Relaxed point defects in AlSi29C29N (Cm)

Each is one defect in a periodic cell, named by the atoms that it adds and removes. Nearby atoms may have rearranged, and its site needn't be the most stable one. Unless it was free, the lattice is the bulk crystal's, which may come from another functional.

Al in place of one N atom (Al4C87N2Si87, charge +4), relaxed in r2SCAN:
180
Lattice="0 9.2288 0 13.3233 4.6144 0.0046 -0.0052 0 -15.14" pbc="T T T"
Si 2.719 1.512 -15.136
Si 5.334 3.08 -15.125
Si 2.698 4.622 -15.134
Si 7.983 4.614 -15.116
Si 10.613 6.131 -15.095
Al 0.015 6.181 -15.123
Si 5.334 6.155 -15.126
Si 7.956 7.697 -15.12
Si 5.33 9.22 -15.125
Si 7.949 10.78 -15.109
Si 10.637 12.315 -15.121
Si 10.476 9.302 -14.962
Al 0.224 2.867 -14.932
C 2.656 1.538 -13.238
C 5.324 3.077 -13.236
C 2.656 4.613 -13.236
C 7.993 4.615 -13.234
C 13.29 4.62 -13.188
C 5.327 6.153 -13.238
C 10.667 6.158 -13.236
C 2.65 7.686 -13.243
C 8 7.691 -13.24
C 5.326 9.227 -13.237
C 10.641 9.232 -13.167
C 7.988 10.77 -13.227
C 13.287 10.756 -13.176
C 10.662 12.304 -13.245
C 13.305 7.684 -13.083
Si 1.794 3.078 -12.56
Si 7.089 3.08 -12.598
Si 4.437 4.616 -12.607
Si 9.76 4.611 -12.599
Si 1.766 6.148 -12.605
Si 7.093 6.149 -12.604
Si 4.431 7.689 -12.61
Si 9.752 7.675 -12.569
Si 1.764 9.227 -12.609
Si 7.093 9.231 -12.599
Si 4.437 10.766 -12.606
Si 9.747 10.792 -12.566
Si 12.431 12.305 -12.573
Si 12.43 6.136 -12.538
Si 12.44 9.234 -12.545
C 1.78 3.075 -10.677
C 7.101 3.076 -10.711
C 4.438 4.614 -10.715
C 9.767 4.613 -10.711
C 12.419 6.147 -10.66
C 1.77 6.15 -10.702
C 7.102 6.152 -10.715
C 4.436 7.689 -10.718
C 9.766 7.685 -10.689
C 1.771 9.23 -10.711
C 7.104 9.226 -10.711
C 12.421 9.229 -10.662
C 4.438 10.765 -10.714
C 9.764 10.77 -10.688
C 12.423 12.303 -10.681
Si 2.668 1.531 -10.081
Si -0.003 3.076 -10.071
Si 5.322 3.075 -10.089
Si 2.67 4.616 -10.082
Si 7.983 4.613 -10.088
Si 10.648 6.143 -10.066
Si -0.002 6.153 -10.077
Si 5.321 6.152 -10.093
Si 2.664 7.694 -10.094
Si 7.978 7.688 -10.083
Si 0.002 9.225 -10.081
Si 5.322 9.227 -10.092
Si 10.652 9.229 -10.065
Si 7.978 10.768 -10.081
Si 10.651 12.309 -10.073
C 0.003 0.001 -8.186
C 2.663 1.534 -8.183
C 5.324 3.074 -8.193
C 2.666 4.614 -8.187
C 7.986 4.611 -8.191
C 10.647 6.145 -8.171
C 0 6.157 -8.157
C 5.324 6.151 -8.197
C 2.666 7.697 -8.197
C 7.983 7.688 -8.188
C 5.326 9.229 -8.196
C 7.986 10.764 -8.186
C 10.648 12.305 -8.178
C 13.318 7.693 -8.144
C 10.653 9.226 -8.146
Si 1.792 3.074 -7.578
Si 7.094 3.074 -7.571
Si 4.446 4.612 -7.573
Si 9.75 4.607 -7.568
Si 7.092 6.145 -7.576
Si 12.426 6.139 -7.581
Si 1.802 6.159 -7.59
Si 4.445 7.691 -7.577
Si 9.747 7.675 -7.58
Si 1.781 9.227 -7.571
Si 7.093 9.228 -7.573
Si 12.437 9.236 -7.591
Si 4.443 10.764 -7.571
Si 9.75 10.774 -7.574
Si 12.423 12.323 -7.587
C 1.791 3.071 -5.666
C 7.1 3.072 -5.668
C 4.443 4.609 -5.675
C 9.758 4.601 -5.663
C 7.096 6.14 -5.675
C 12.419 6.133 -5.661
C 1.817 6.162 -5.697
C 4.454 7.691 -5.678
C 9.746 7.665 -5.67
C 1.777 9.227 -5.664
C 7.103 9.228 -5.672
C 4.446 10.763 -5.673
C 9.755 10.771 -5.66
C 12.417 12.335 -5.686
C 12.443 9.243 -5.513
Si 0.046 2.987 -5.127
Si 2.685 4.616 -5.054
Si 10.634 6.129 -5.073
Si 0.089 6.292 -5.139
Si 2.699 7.702 -5.052
Si 7.948 7.679 -5.07
Si 0.014 9.222 -5.059
Si 10.552 9.212 -5.121
Si 10.645 12.305 -5.052
Si 2.688 1.526 -5.048
Si 5.325 3.073 -5.046
Si 7.975 4.606 -5.049
Si 5.323 6.147 -5.05
Si 5.328 9.228 -5.048
Si 7.965 10.768 -5.044
Si 12.486 9.311 -3.522
C 2.66 1.539 -3.162
C 2.663 4.61 -3.169
C 5.323 6.146 -3.151
C 10.637 6.131 -3.158
C 0.042 6.222 -3.202
C 2.68 7.689 -3.165
C 7.945 7.686 -3.166
C 5.33 3.071 -3.148
C 7.986 4.607 -3.146
C 13.287 7.684 -3.088
C 0.006 9.197 -3.12
C 5.325 9.229 -3.149
C 10.667 9.195 -3.115
C 7.996 10.755 -3.142
C 10.651 12.287 -3.143
Si 12.41 6.063 -2.614
Si 9.664 7.634 -2.6
Si 1.827 3.08 -2.508
Si 7.095 3.071 -2.516
Si 4.449 4.609 -2.516
Si 9.738 4.588 -2.523
Si 7.079 6.133 -2.521
Si 1.827 6.151 -2.528
Si 4.451 7.688 -2.516
Si 1.826 9.222 -2.513
Si 7.081 9.236 -2.517
Si 4.448 10.766 -2.517
Si 9.747 10.772 -2.511
Si 12.402 12.288 -2.535
Al 11.819 8.229 -1.484
C 1.895 3.073 -0.662
C 1.827 6.134 -0.673
N 12.311 6.283 -0.742
C 9.836 7.705 -0.66
C 1.839 9.231 -0.658
N 12.325 12.28 -0.709
C 7.12 3.085 -0.622
C 4.476 4.619 -0.623
C 9.794 4.618 -0.628
C 7.136 6.157 -0.628
C 4.462 7.684 -0.624
C 7.125 9.228 -0.624
C 4.485 10.762 -0.624
C 9.766 10.789 -0.616
Si 2.679 7.685 0.001
Al 0.015 9.174 -0.008

Al in place of one N atom (Al4C87N2Si87, charge -2), relaxed in r2SCAN:
180
Lattice="0 9.2288 0 13.3233 4.6144 0.0046 -0.0052 0 -15.14" pbc="T T T"
Al 0.143 2.792 -15.005
Al 0.14 6.435 -15.008
Si 10.398 9.231 -15.042
C 10.678 6.161 -13.256
C 10.678 12.297 -13.255
C 2.679 1.531 -13.242
C 5.321 3.081 -13.24
C 2.644 4.614 -13.235
C 7.993 4.615 -13.243
C 13.311 4.615 -13.177
C 5.321 6.148 -13.24
C 2.679 7.696 -13.242
C 7.979 7.68 -13.238
C 5.339 9.228 -13.239
C 10.592 9.229 -13.157
C 7.979 10.778 -13.237
C 0.022 3.018 -13.063
C 0.021 6.21 -13.065
Si 12.445 9.229 -12.653
Si 1.782 3.06 -12.579
Si 7.095 3.082 -12.617
Si 4.419 4.614 -12.624
Si 9.783 4.615 -12.638
Si 7.094 6.147 -12.617
Si 1.782 6.167 -12.58
Si 4.441 7.693 -12.619
Si 9.756 7.683 -12.594
Si 1.767 9.228 -12.619
Si 7.108 9.229 -12.616
Si 4.441 10.763 -12.619
Si 9.756 10.775 -12.593
Si 12.448 6.135 -12.548
Si 12.449 12.322 -12.548
C 1.799 3.076 -10.682
C 7.1 3.079 -10.718
C 4.443 4.614 -10.72
C 9.765 4.614 -10.728
C 7.1 6.15 -10.718
C 12.415 6.139 -10.661
C 1.799 6.152 -10.682
C 4.447 7.693 -10.716
C 9.762 7.674 -10.699
C 1.778 9.228 -10.709
C 7.11 9.229 -10.717
C 12.426 9.228 -10.707
C 4.447 10.764 -10.716
C 9.762 10.783 -10.699
C 12.414 12.318 -10.661
Si -0.004 0 -10.073
Si 2.669 1.533 -10.085
Si -0.005 3.078 -10.101
Si 5.326 3.077 -10.096
Si 2.674 4.614 -10.077
Si 7.992 4.614 -10.098
Si 10.649 6.143 -10.074
Si -0.005 6.15 -10.102
Si 5.326 6.151 -10.096
Si 2.669 7.694 -10.085
Si 7.99 7.687 -10.092
Si 5.333 9.229 -10.095
Si 10.66 9.229 -10.098
Si 7.99 10.771 -10.091
Si 10.649 12.315 -10.074
C 2.669 1.532 -8.191
C -0.001 3.074 -8.197
C 5.326 3.078 -8.198
C 2.671 4.615 -8.191
C 7.99 4.615 -8.197
C 10.647 6.146 -8.186
C -0.001 6.155 -8.198
C 5.326 6.152 -8.198
C 2.669 7.697 -8.192
C 7.984 7.689 -8.198
C 0.005 9.229 -8.186
C 5.329 9.229 -8.198
C 10.648 9.229 -8.197
C 7.984 10.769 -8.197
C 10.647 12.312 -8.186
Si 1.78 3.076 -7.581
Si 7.099 3.078 -7.57
Si 4.439 4.615 -7.566
Si 9.763 4.614 -7.557
Si 12.431 6.149 -7.574
Si 1.78 6.154 -7.581
Si 7.1 6.152 -7.57
Si 4.441 7.692 -7.57
Si 9.762 7.686 -7.578
Si 1.776 9.229 -7.563
Si 7.102 9.229 -7.571
Si 12.434 9.229 -7.579
Si 4.441 10.767 -7.57
Si 9.762 10.773 -7.578
Si 12.431 12.31 -7.574
C 1.788 3.073 -5.7
C 7.1 3.079 -5.675
C 4.441 4.615 -5.675
C 9.763 4.615 -5.662
C 12.424 6.141 -5.687
C 1.788 6.155 -5.7
C 7.1 6.15 -5.674
C 4.446 7.692 -5.679
C 9.757 7.679 -5.695
C 1.774 9.229 -5.673
C 7.105 9.229 -5.678
C 12.433 9.229 -5.689
C 4.446 10.766 -5.679
C 9.757 10.78 -5.695
C 12.425 12.318 -5.687
Si 2.668 1.538 -5.051
Si 0.012 3.053 -5.089
Si 2.659 4.614 -5.053
Si 0.012 6.177 -5.089
Si 2.668 7.691 -5.051
Si 10.628 9.229 -5.093
Si -0.003 0.001 -5.039
Si 5.324 3.078 -5.043
Si 7.988 4.615 -5.04
Si 5.324 6.152 -5.043
Si 10.655 6.156 -5.047
Si 7.988 7.689 -5.048
Si 5.33 9.229 -5.046
Si 7.988 10.769 -5.048
Si 10.655 12.302 -5.047
C 2.678 1.535 -3.173
C 0.024 3.028 -3.232
C 5.322 3.081 -3.152
C 2.656 4.615 -3.168
C 5.322 6.149 -3.152
C 0.025 6.205 -3.233
C 2.678 7.695 -3.173
C 7.98 7.686 -3.157
C 5.335 9.229 -3.157
C 10.595 9.23 -3.243
C 7.98 10.773 -3.157
C 7.988 4.615 -3.146
C 13.318 4.617 -3.122
C 10.65 6.158 -3.146
C 10.651 12.302 -3.146
Si 12.425 9.231 -2.758
Si 1.784 3.065 -2.522
Si 7.093 3.079 -2.518
Si 4.422 4.615 -2.513
Si 9.764 4.615 -2.516
Si 1.784 6.163 -2.523
Si 7.093 6.15 -2.517
Si 12.421 6.165 -2.527
Si 4.446 7.694 -2.52
Si 9.757 7.706 -2.524
Si 1.802 9.229 -2.523
Si 7.106 9.229 -2.522
Si 4.447 10.764 -2.519
Si 9.757 10.754 -2.525
Si 12.423 12.296 -2.527
C 1.923 3.017 -0.67
N 12.325 6.058 -0.716
C 1.922 6.206 -0.67
C 1.859 9.227 -0.66
N 12.33 12.402 -0.716
C 7.077 3.098 -0.626
C 4.432 4.614 -0.62
C 9.775 4.615 -0.621
C 7.076 6.129 -0.626
C 9.671 7.641 -0.636
C 4.505 7.707 -0.628
C 7.125 9.229 -0.626
Al 12.438 9.226 -0.587
C 4.506 10.749 -0.627
C 9.673 10.819 -0.636
Si 2.729 1.517 -0.018
Si 5.318 3.087 -0.003
Si 2.635 4.612 -0.014
Si 7.99 4.614 -0.003
Al 13.314 4.616 -0.021
Si 5.317 6.14 -0.003
Si 10.657 6.175 -0.022
Si 2.729 7.707 -0.018
Si 7.952 7.66 -0.001
Si 5.369 9.228 -0.002
Si 7.954 10.798 0
Si 10.659 12.283 -0.021

Al in place of one N atom (Al4C87N2Si87, charge +3, atomic moments summing to 0.4 μB), loosely relaxed in r2SCAN:
180
Lattice="0 9.2288 0 13.3233 4.6144 0.0046 -0.0052 0 -15.14" pbc="T T T"
Si 7.973 7.689 -15.133
Si 7.968 10.763 -15.135
Si 10.566 9.226 -15.037
Al 0.783 1.719 -14.324
C 2.596 1.571 -13.302
C 5.304 3.092 -13.259
C 7.971 4.626 -13.251
C 13.301 4.706 -13.286
C 5.31 6.168 -13.253
C 10.623 6.171 -13.254
C 2.643 7.703 -13.253
C 5.299 9.247 -13.257
C 10.647 12.322 -13.275
C 2.649 4.651 -13.25
C 7.964 7.703 -13.245
C 13.272 7.716 -13.241
C 10.607 9.242 -13.185
C 7.972 10.782 -13.246
C 13.28 10.793 -13.2
Si 4.427 1.559 -12.63
Si 7.081 3.088 -12.614
Si 1.78 3.18 -12.551
Si 4.431 4.638 -12.616
Si 9.735 4.623 -12.616
Si 1.747 6.175 -12.613
Si 7.08 6.163 -12.614
Si 4.427 7.701 -12.616
Si 9.717 7.702 -12.587
Si 1.775 9.203 -12.586
Si 7.081 9.245 -12.611
Si 12.395 9.265 -12.59
Si 9.735 10.792 -12.592
Si 12.407 12.336 -12.618
Si 12.328 6.188 -12.527
C 4.41 1.552 -10.742
C 1.756 3.095 -10.701
C 7.084 3.087 -10.726
C 4.422 4.628 -10.727
C 9.751 4.627 -10.726
C 1.759 6.169 -10.721
C 7.086 6.164 -10.724
C 12.403 6.17 -10.681
C 4.422 7.703 -10.727
C 9.745 7.698 -10.708
C 1.755 9.246 -10.72
C 7.086 9.242 -10.724
C 12.413 9.24 -10.707
C 9.752 10.788 -10.712
C 12.415 12.336 -10.727
Si 2.651 1.551 -10.086
Si 5.309 3.09 -10.099
Si 2.657 4.641 -10.081
Si 7.969 4.625 -10.094
Si 13.303 4.628 -10.076
Si 5.313 6.165 -10.094
Si 10.62 6.163 -10.067
Si 2.653 7.7 -10.088
Si 7.966 7.701 -10.087
Si 13.298 7.713 -10.069
Si 5.309 9.24 -10.099
Si 10.634 9.241 -10.084
Si 7.97 10.781 -10.09
Si 13.306 10.786 -10.092
Si 10.637 12.324 -10.086
C 2.65 1.546 -8.199
C 5.313 3.084 -8.206
C 2.651 4.626 -8.197
C 7.978 4.622 -8.202
C 13.309 4.623 -8.19
C 5.314 6.162 -8.203
C 10.639 6.159 -8.184
C 2.649 7.703 -8.197
C 7.977 7.698 -8.197
C 13.308 7.698 -8.184
C 5.313 9.239 -8.206
C 10.642 9.236 -8.193
C 7.978 10.775 -8.2
C 13.307 10.78 -8.194
C 10.644 12.316 -8.193
Si 4.432 1.546 -7.578
Si 1.767 3.086 -7.578
Si 7.091 3.083 -7.579
Si 4.431 4.624 -7.577
Si 9.749 4.621 -7.57
Si 1.765 6.163 -7.577
Si 7.09 6.16 -7.575
Si 12.417 6.156 -7.571
Si 4.43 7.699 -7.578
Si 9.75 7.699 -7.571
Si 1.762 9.237 -7.571
Si 7.09 9.236 -7.578
Si 12.418 9.238 -7.576
Si 9.752 10.773 -7.578
Si 12.418 12.315 -7.572
C 4.438 1.54 -5.682
C 1.774 3.076 -5.681
C 7.1 3.079 -5.682
C 4.435 4.618 -5.681
C 9.758 4.617 -5.673
C 12.422 6.146 -5.667
C 1.773 6.155 -5.678
C 7.097 6.157 -5.678
C 4.434 7.694 -5.682
C 9.763 7.692 -5.67
C 1.763 9.232 -5.666
C 7.1 9.231 -5.682
C 12.431 9.228 -5.671
C 9.76 10.766 -5.678
C 12.421 12.308 -5.666
Si 2.668 1.54 -5.066
Si 0.001 3.064 -5.093
Si 5.327 3.083 -5.066
Si 2.664 4.613 -5.062
Si 7.979 4.618 -5.059
Si 13.312 4.611 -5.051
Si 0.001 6.156 -5.086
Si 5.322 6.156 -5.058
Si 10.644 6.153 -5.061
Si 2.665 7.694 -5.061
Si 7.983 7.694 -5.057
Si 5.328 9.227 -5.066
Si 10.649 9.23 -5.071
Si 7.981 10.768 -5.06
Si 10.634 12.305 -5.07
C 2.679 1.534 -3.164
C 0.016 3.03 -3.169
C 5.336 3.084 -3.168
C 2.661 4.606 -3.159
C 7.988 4.618 -3.158
C 0.012 6.162 -3.165
C 5.324 6.155 -3.157
C 2.666 7.694 -3.161
C 7.996 7.691 -3.154
C 5.337 9.222 -3.168
C 7.991 10.763 -3.157
C 10.63 12.297 -3.165
C 10.65 6.151 -3.145
C 10.666 9.225 -3.144
C 13.303 13.825 -3.091
Si 12.469 9.218 -2.67
Si 12.407 6.145 -2.567
Si 4.477 10.766 -2.578
Si 12.379 12.265 -2.6
Si 1.798 3.06 -2.544
Si 7.108 3.079 -2.539
Si 4.444 4.615 -2.536
Si 9.75 4.613 -2.546
Si 1.803 6.153 -2.54
Si 7.099 6.155 -2.536
Si 4.445 7.692 -2.537
Si 9.761 7.692 -2.536
Si 1.798 9.232 -2.547
Si 7.106 9.225 -2.538
Si 9.754 10.755 -2.54
N 12.265 12.198 -0.754
C 1.811 6.151 -0.673
N 12.367 6.201 -0.674
C 4.548 10.774 -0.676
C 1.755 3.047 -0.628
C 7.132 3.086 -0.638
C 4.443 4.61 -0.635
C 9.792 4.617 -0.641
C 7.11 6.155 -0.636
C 4.444 7.698 -0.636
C 9.788 7.684 -0.632
C 7.122 9.221 -0.636
C 1.807 9.273 -0.644
C 9.769 10.748 -0.635
Al 13.004 8.113 -0.346
Al 13.21 13.664 -0.201
Si 2.843 1.537 -0.139
Si 5.365 3.104 -0.01
Si 2.662 4.619 -0.007
Si 7.99 4.625 -0.001
Si 5.324 6.156 -0.006
Si 10.631 6.155 0.004
Si 2.669 7.693 -0.004
Si 5.358 9.212 -0.007
Al 13.296 10.777 -0.017
Si 10.588 12.285 -0.016

Al in place of one N atom (Al4C87N2Si87, charge +1, atomic moments summing to 0.4 μB), loosely relaxed in r2SCAN:
180
Lattice="0 9.2288 0 13.3233 4.6144 0.0046 -0.0052 0 -15.14" pbc="T T T"
Si 10.633 9.168 -15.03
Al 0.667 1.835 -14.475
C 2.588 1.583 -13.308
C 5.3 3.097 -13.258
C 2.635 4.656 -13.251
C 13.301 4.723 -13.286
C 5.304 6.169 -13.252
C 10.627 6.174 -13.25
C 2.646 7.719 -13.256
C 5.299 9.252 -13.256
C 10.649 12.319 -13.269
C 7.97 4.625 -13.248
C 7.955 7.7 -13.241
C 13.269 7.722 -13.203
C 10.578 9.245 -13.151
C 7.968 10.784 -13.243
C 13.292 10.834 -13.165
Si 4.414 1.564 -12.639
Si 7.079 3.088 -12.619
Si 1.757 3.171 -12.566
Si 4.415 4.64 -12.625
Si 9.741 4.624 -12.624
Si 1.743 6.192 -12.613
Si 7.076 6.163 -12.617
Si 4.422 7.708 -12.622
Si 9.715 7.709 -12.586
Si 1.762 9.231 -12.613
Si 7.081 9.246 -12.614
Si 12.386 9.284 -12.612
Si 9.732 10.786 -12.588
Si 12.413 12.352 -12.61
Si 12.342 6.2 -12.528
C 4.41 1.554 -10.743
C 1.757 3.098 -10.703
C 7.081 3.088 -10.726
C 4.42 4.63 -10.73
C 9.747 4.628 -10.727
C 1.764 6.174 -10.717
C 7.083 6.163 -10.723
C 12.4 6.172 -10.676
C 4.422 7.706 -10.728
C 9.741 7.694 -10.701
C 7.087 9.243 -10.721
C 12.412 9.248 -10.709
C 1.751 9.251 -10.73
C 9.748 10.796 -10.702
C 12.409 12.347 -10.715
Si 2.646 1.553 -10.093
Si 5.306 3.093 -10.103
Si 2.653 4.642 -10.087
Si 7.969 4.625 -10.095
Si 13.301 4.633 -10.076
Si 5.31 6.165 -10.098
Si 10.618 6.162 -10.069
Si 2.649 7.707 -10.095
Si 7.967 7.7 -10.087
Si 13.295 7.719 -10.076
Si 5.31 9.243 -10.104
Si 10.634 9.243 -10.089
Si 7.972 10.783 -10.089
Si 13.303 10.79 -10.098
Si 10.635 12.328 -10.082
C 2.651 1.545 -8.204
C 5.313 3.084 -8.207
C 2.652 4.627 -8.203
C 7.979 4.621 -8.199
C 13.312 4.622 -8.191
C 5.314 6.162 -8.204
C 10.637 6.156 -8.186
C 2.65 7.706 -8.202
C 7.975 7.697 -8.195
C 13.308 7.698 -8.19
C 5.315 9.24 -8.208
C 10.641 9.234 -8.195
C 7.977 10.774 -8.198
C 13.307 10.78 -8.198
C 10.644 12.316 -8.19
Si 4.43 1.545 -7.578
Si 1.768 3.086 -7.584
Si 7.091 3.082 -7.576
Si 4.428 4.624 -7.577
Si 9.752 4.62 -7.564
Si 1.764 6.164 -7.58
Si 7.09 6.159 -7.573
Si 12.416 6.153 -7.573
Si 4.429 7.7 -7.579
Si 9.753 7.697 -7.568
Si 1.762 9.238 -7.571
Si 7.092 9.236 -7.574
Si 12.419 9.238 -7.575
Si 9.755 10.772 -7.574
Si 12.42 12.314 -7.568
C 4.441 1.539 -5.683
C 1.781 3.074 -5.7
C 7.102 3.076 -5.679
C 4.436 4.616 -5.682
C 9.76 4.613 -5.668
C 12.422 6.135 -5.682
C 1.774 6.154 -5.687
C 7.098 6.152 -5.677
C 4.437 7.693 -5.685
C 9.763 7.687 -5.674
C 1.765 9.231 -5.67
C 7.102 9.228 -5.68
C 12.434 9.22 -5.682
C 9.763 10.762 -5.68
C 12.424 12.302 -5.67
Si 2.666 1.541 -5.065
Si 0.006 3.051 -5.096
Si 5.328 3.081 -5.06
Si 2.659 4.611 -5.061
Si 7.984 4.615 -5.051
Si 0.001 6.146 -5.072
Si 5.322 6.154 -5.055
Si 10.651 6.151 -5.052
Si 2.664 7.692 -5.061
Si 7.988 7.689 -5.051
Si 5.33 9.226 -5.062
Si 10.656 9.223 -5.055
Si 7.989 10.764 -5.053
Si 10.641 12.297 -5.061
Si 13.312 13.836 -5.044
C 2.684 1.533 -3.169
C 0.031 3.001 -3.23
C 5.339 3.081 -3.165
C 2.66 4.604 -3.163
C 7.994 4.612 -3.153
C 0.015 6.145 -3.181
C 5.325 6.151 -3.157
C 2.673 7.693 -3.169
C 7.995 7.684 -3.154
C 5.341 9.222 -3.167
C 10.671 9.212 -3.16
C 7.999 10.758 -3.153
C 10.639 12.286 -3.16
C 10.659 6.145 -3.138
C 13.306 13.813 -3.094
Si 12.427 6.151 -2.551
Si 12.492 9.172 -2.587
Si 4.473 10.764 -2.569
Si 12.395 12.241 -2.587
Si 1.778 3.057 -2.546
Si 7.114 3.072 -2.532
Si 4.436 4.612 -2.532
Si 9.765 4.605 -2.536
Si 7.1 6.149 -2.529
Si 1.795 6.155 -2.533
Si 4.447 7.693 -2.534
Si 9.768 7.692 -2.519
Si 1.799 9.229 -2.549
Si 7.112 9.22 -2.532
Si 9.774 10.73 -2.527
C 1.858 6.194 -0.674
N 12.378 6.171 -0.67
C 1.812 9.276 -0.653
C 4.542 10.771 -0.67
N 12.282 12.174 -0.747
C 1.758 3.049 -0.643
C 7.133 3.075 -0.634
C 4.435 4.607 -0.633
C 9.798 4.598 -0.633
C 7.094 6.138 -0.632
C 4.465 7.71 -0.636
C 9.733 7.651 -0.623
C 7.125 9.217 -0.632
C 9.779 10.721 -0.624
Al 12.865 8.361 -0.366
Al 13.227 13.625 -0.171
Si 2.826 1.548 -0.124
Si 5.362 3.102 -0.013
Si 2.637 4.626 -0.017
Si 7.995 4.616 -0.003
Al 0.015 6.117 0.001
Si 5.318 6.15 -0.01
Si 10.641 6.157 -0.003
Si 2.688 7.706 -0.014
Si 7.975 7.672 0.003
Si 5.367 9.219 -0.01
Si 7.998 10.751 0.002
Si 10.606 12.255 -0.019

Al in place of one N atom (Al4C87N2Si87, charge -1, atomic moments summing to 0.4 μB), loosely relaxed in r2SCAN:
180
Lattice="0 9.2288 0 13.3233 4.6144 0.0046 -0.0052 0 -15.14" pbc="T T T"
Al 0.191 2.81 -14.991
Al 0.191 6.413 -14.991
Si 10.395 9.223 -15.028
C 10.673 6.161 -13.253
C 10.673 12.297 -13.252
C 2.669 1.536 -13.246
C 5.321 3.08 -13.242
C 2.646 4.615 -13.237
C 7.992 4.615 -13.244
C 13.306 4.617 -13.187
C 5.32 6.15 -13.242
C 2.67 7.695 -13.246
C 7.979 7.681 -13.238
C 5.336 9.229 -13.242
C 7.98 10.777 -13.238
C 0.007 3.034 -13.077
C 0.009 6.201 -13.074
C 10.589 9.229 -13.149
Si 1.781 3.07 -12.576
Si 7.093 3.081 -12.615
Si 4.424 4.615 -12.622
Si 9.776 4.614 -12.631
Si 7.092 6.148 -12.615
Si 1.781 6.162 -12.575
Si 4.438 7.694 -12.619
Si 9.749 7.682 -12.584
Si 1.766 9.229 -12.618
Si 7.104 9.229 -12.614
Si 12.433 9.232 -12.623
Si 4.438 10.765 -12.619
Si 9.749 10.776 -12.584
Si 12.439 6.137 -12.55
Si 12.44 12.324 -12.549
C 1.792 3.077 -10.684
C 7.098 3.079 -10.718
C 4.44 4.614 -10.721
C 9.763 4.614 -10.726
C 12.414 6.14 -10.666
C 1.793 6.153 -10.683
C 7.098 6.15 -10.718
C 4.443 7.693 -10.719
C 9.759 7.675 -10.695
C 1.774 9.229 -10.71
C 7.107 9.229 -10.718
C 12.421 9.229 -10.697
C 4.442 10.765 -10.719
C 9.76 10.783 -10.695
C 12.413 12.319 -10.665
Si 2.666 1.534 -10.084
Si 5.323 3.077 -10.095
Si 2.672 4.615 -10.076
Si 7.988 4.614 -10.096
Si 13.318 4.615 -10.068
Si 10.647 6.143 -10.072
Si 5.323 6.152 -10.095
Si 2.667 7.695 -10.084
Si 7.985 7.687 -10.089
Si 13.316 7.691 -10.09
Si 5.329 9.229 -10.096
Si 10.653 9.229 -10.089
Si 7.985 10.771 -10.089
Si 13.316 10.767 -10.091
Si 10.647 12.315 -10.071
C 2.665 1.533 -8.191
C -0.003 3.075 -8.194
C 5.324 3.078 -8.199
C 2.668 4.615 -8.191
C 7.988 4.615 -8.196
C 10.646 6.145 -8.185
C -0.003 6.155 -8.194
C 5.324 6.153 -8.198
C 2.666 7.698 -8.191
C 7.981 7.69 -8.197
C 0.004 9.23 -8.187
C 5.326 9.23 -8.2
C 10.646 9.229 -8.19
C 7.981 10.768 -8.197
C 10.646 12.313 -8.185
Si 4.44 1.538 -7.571
Si 1.779 3.076 -7.58
Si 7.098 3.077 -7.57
Si 4.439 4.615 -7.568
Si 9.76 4.614 -7.557
Si 12.429 6.148 -7.574
Si 1.779 6.154 -7.58
Si 7.098 6.152 -7.57
Si 4.44 7.692 -7.571
Si 9.758 7.684 -7.579
Si 1.774 9.23 -7.562
Si 7.099 9.229 -7.571
Si 12.432 9.23 -7.575
Si 9.758 10.774 -7.578
Si 12.429 12.311 -7.574
C 1.788 3.074 -5.697
C 7.099 3.078 -5.675
C 4.442 4.614 -5.676
C 9.761 4.614 -5.661
C 12.424 6.14 -5.685
C 1.787 6.155 -5.696
C 7.099 6.15 -5.674
C 4.445 7.692 -5.679
C 9.755 7.677 -5.695
C 1.772 9.229 -5.669
C 7.103 9.229 -5.679
C 12.43 9.229 -5.679
C 4.445 10.766 -5.679
C 9.755 10.781 -5.695
C 12.424 12.317 -5.684
Si 2.669 1.537 -5.053
Si 0.013 3.05 -5.093
Si 2.663 4.614 -5.057
Si 0.013 6.179 -5.092
Si 10.653 6.155 -5.05
Si 2.669 7.692 -5.053
Si 7.985 7.689 -5.051
Si 10.62 9.229 -5.1
Si 7.985 10.768 -5.05
Si 10.654 12.303 -5.05
Si 5.324 3.077 -5.045
Si 7.985 4.614 -5.042
Si 13.319 4.615 -5.035
Si 5.324 6.152 -5.045
Si 5.33 9.229 -5.048
C 2.678 1.534 -3.172
C 0.024 3.03 -3.227
C 5.325 3.08 -3.152
C 2.66 4.614 -3.17
C 5.325 6.149 -3.152
C 0.024 6.199 -3.225
C 2.678 7.695 -3.172
C 7.981 7.685 -3.157
C 5.336 9.229 -3.157
C 10.592 9.229 -3.248
C 7.982 10.772 -3.157
C 7.99 4.614 -3.147
C 13.316 4.615 -3.112
C 10.651 6.157 -3.145
C 10.652 12.301 -3.145
Si 12.417 9.228 -2.786
Si 1.792 3.067 -2.532
Si 7.095 3.079 -2.52
Si 4.43 4.615 -2.517
Si 9.764 4.614 -2.521
Si 7.095 6.149 -2.52
Si 1.793 6.161 -2.53
Si 12.421 6.168 -2.537
Si 4.45 7.694 -2.523
Si 9.754 7.703 -2.532
Si 1.805 9.229 -2.524
Si 7.107 9.228 -2.525
Si 4.45 10.764 -2.523
Si 9.755 10.755 -2.533
Si 12.422 12.291 -2.536
C 1.931 3.028 -0.678
N 12.336 6.118 -0.706
C 1.935 6.199 -0.677
C 1.853 9.228 -0.657
N 12.339 12.341 -0.705
C 7.089 3.094 -0.627
C 4.448 4.614 -0.622
C 9.786 4.614 -0.623
C 7.086 6.131 -0.627
C 9.688 7.642 -0.635
C 4.508 7.708 -0.63
C 7.134 9.227 -0.627
Al 12.421 9.23 -0.623
C 4.508 10.75 -0.629
C 9.695 10.812 -0.635
Si 2.737 1.518 -0.021
Si 5.328 3.085 -0.003
Si 2.662 4.614 -0.014
Si 7.992 4.613 -0.002
Al 13.305 4.614 -0.032
Si 5.326 6.142 -0.003
Si 10.65 6.17 -0.013
Si 2.738 7.709 -0.021
Si 7.957 7.66 0.001
Si 5.374 9.229 -0.002
Si 7.962 10.795 0.001
Si 10.652 12.287 -0.012
